Relaxed surfaces of Mn2AlB (Cmcm)

Miller indices refer to the conventional cell with roughly a = 2.9 Å, b = 20.5 Å, c = 2.9 Å. A slab's termination, or an adsorbate's site, needn't be the most stable one. Unless it was free, the lattice is the bulk crystal's, which may come from another functional.

A (010) slab (4 Al, 4 B and 8 Mn atoms), relaxed in RPBE with the first 6 atoms held:
16
Lattice="2.8765 0 0 0 5.6869 0 0 0 22.6283" pbc="T T F"
Al 2.157 2.842 5.883
Al 2.157 5.685 5.883
Mn 0.719 1.419 7.415
Mn 0.719 4.262 7.415
Mn 2.157 0 8.727
Mn 2.157 2.843 8.727
Al 0.719 1.422 10.276
Al 0.719 4.266 10.276
Mn 2.157 0.003 11.914
Mn 2.157 2.847 11.914
B 0.719 1.425 12.61
B 0.719 4.268 12.61
B 2.157 1.424 13.627
B 2.157 4.267 13.627
Mn 0.719 0.002 14.264
Mn 0.719 2.846 14.264

A (010) slab with H added as an adsorbate (12 Al, 12 B, 1 H and 24 Mn atoms, net moment 0.1 μB), relaxed in RPBE with the first 30 atoms held:
49
Lattice="2.8765 5.6869 0 -5.753 5.6869 0 0 0 22.6283" pbc="T T F"
Mn -2.157 2.844 5.896
Mn 0.719 2.844 5.896
Mn -5.034 5.687 5.896
Mn -2.157 5.687 5.896
Mn 0.719 5.687 5.896
Mn -2.157 8.531 5.896
B -0.719 1.422 6.535
B -3.596 4.266 6.535
B -0.719 4.266 6.535
B 2.157 4.266 6.535
B -3.596 7.109 6.535
B -0.719 7.109 6.535
B 0.719 1.424 7.551
B -2.157 4.267 7.551
B 0.719 4.267 7.551
B -2.157 7.11 7.551
B 0.719 7.11 7.551
B -2.157 9.954 7.551
Mn -0.719 2.846 8.245
Mn -3.596 5.689 8.245
Mn -0.719 5.689 8.245
Mn 2.157 5.689 8.245
Mn -3.596 8.532 8.245
Mn -0.719 8.532 8.245
Al 0.719 1.421 9.883
Al -2.157 4.265 9.883
Al 0.719 4.265 9.883
Al -2.157 7.108 9.883
Al 0.719 7.108 9.883
Al -2.157 9.952 9.883
Mn -0.719 2.845 11.423
Mn -3.597 5.684 11.417
Mn -0.736 5.682 11.41
Mn 2.176 5.69 11.414
Mn -3.594 8.522 11.416
Mn -0.721 8.538 11.413
Mn 0.715 4.264 12.732
Mn 0.721 7.111 12.731
Mn -2.182 4.29 12.77
Mn -5.008 7.084 12.766
Mn -2.186 7.076 12.769
Mn -2.126 9.98 12.771
Al -0.719 2.843 14.199
Al -0.711 5.687 14.211
Al 2.151 5.686 14.208
Al -3.586 8.546 14.209
Al -0.728 8.512 14.211
Al -3.595 5.686 14.482
H -3.592 5.688 16.107

A (010) slab with H added as an adsorbate (12 Al, 12 B, 1 H and 24 Mn atoms, net moment 2 μB), relaxed in RPBE with the first 18 atoms held:
49
Lattice="2.8765 5.6869 0 -5.753 5.6869 0 0 0 22.6283" pbc="T T F"
Al -0.719 2.842 5.883
Al -3.596 5.685 5.883
Al -0.719 5.685 5.883
Al 2.157 5.685 5.883
Al -3.596 8.528 5.883
Al -0.719 8.528 5.883
Mn -2.157 4.262 7.415
Mn 0.719 4.262 7.415
Mn -5.034 7.105 7.415
Mn -2.157 7.105 7.415
Mn 0.719 7.105 7.415
Mn -2.157 9.949 7.415
Mn -0.719 2.843 8.727
Mn -3.596 5.686 8.727
Mn -0.719 5.686 8.727
Mn 2.157 5.686 8.727
Mn -3.596 8.53 8.727
Mn -0.719 8.53 8.727
Al -2.16 4.266 10.269
Al 0.72 4.263 10.266
Al -5.031 7.109 10.269
Al -2.16 7.115 10.276
Al 0.719 7.111 10.266
Al -2.155 9.947 10.276
Mn -0.719 2.847 11.908
Mn -3.596 5.69 11.895
Mn -0.722 5.699 11.877
Mn 2.161 5.681 11.878
Mn -3.604 8.533 11.943
Mn -0.711 8.534 11.943
B -2.166 4.278 12.594
B 0.727 4.276 12.587
B -5.025 7.102 12.594
B -2.158 7.107 12.614
B 0.711 7.104 12.587
B -2.156 9.959 12.614
B -0.719 1.368 13.557
B -3.585 4.274 13.644
B -0.719 4.322 13.556
B 2.147 4.268 13.641
B -3.606 7.103 13.644
B -0.709 7.11 13.642
Mn -5.038 5.682 14.214
Mn -2.154 5.696 14.212
Mn 0.719 5.689 14.19
Mn -2.078 2.846 14.299
Mn 0.64 2.845 14.298
Mn -2.157 8.532 14.304
H -0.719 2.845 15.419

A (010) slab with N added as an adsorbate (12 Al, 12 B, 24 Mn and 1 N atoms, net moment 1.4 μB), relaxed in RPBE with the first 30 atoms held:
49
Lattice="2.8765 5.6869 0 -5.753 5.6869 0 0 0 22.6283" pbc="T T F"
Mn -2.157 2.844 5.896
Mn 0.719 2.844 5.896
Mn -5.034 5.687 5.896
Mn -2.157 5.687 5.896
Mn 0.719 5.687 5.896
Mn -2.157 8.531 5.896
B -0.719 1.422 6.535
B -3.596 4.266 6.535
B -0.719 4.266 6.535
B 2.157 4.266 6.535
B -3.596 7.109 6.535
B -0.719 7.109 6.535
B 0.719 1.424 7.551
B -2.157 4.267 7.551
B 0.719 4.267 7.551
B -2.157 7.11 7.551
B 0.719 7.11 7.551
B -2.157 9.954 7.551
Mn -0.719 2.846 8.245
Mn -3.596 5.689 8.245
Mn -0.719 5.689 8.245
Mn 2.157 5.689 8.245
Mn -3.596 8.532 8.245
Mn -0.719 8.532 8.245
Al 0.719 1.421 9.883
Al -2.157 4.265 9.883
Al 0.719 4.265 9.883
Al -2.157 7.108 9.883
Al 0.719 7.108 9.883
Al -2.157 9.952 9.883
Mn -0.718 2.852 11.415
Mn -3.598 5.677 11.413
Mn -0.72 5.679 11.437
Mn 2.157 5.682 11.408
Mn -3.596 8.534 11.406
Mn -0.716 8.541 11.432
Mn -5.033 7.106 12.674
Mn -2.161 4.267 12.805
Mn 0.743 4.269 12.778
Mn -2.18 7.112 12.758
Mn 0.742 7.109 12.752
Mn -2.177 9.949 12.777
Al -0.648 2.792 14.288
Al -3.668 5.742 14.286
Al -0.706 5.699 14.252
Al 2.22 5.745 14.281
Al -3.659 8.473 14.283
Al -0.729 8.518 14.253
N 0.717 1.423 14.922
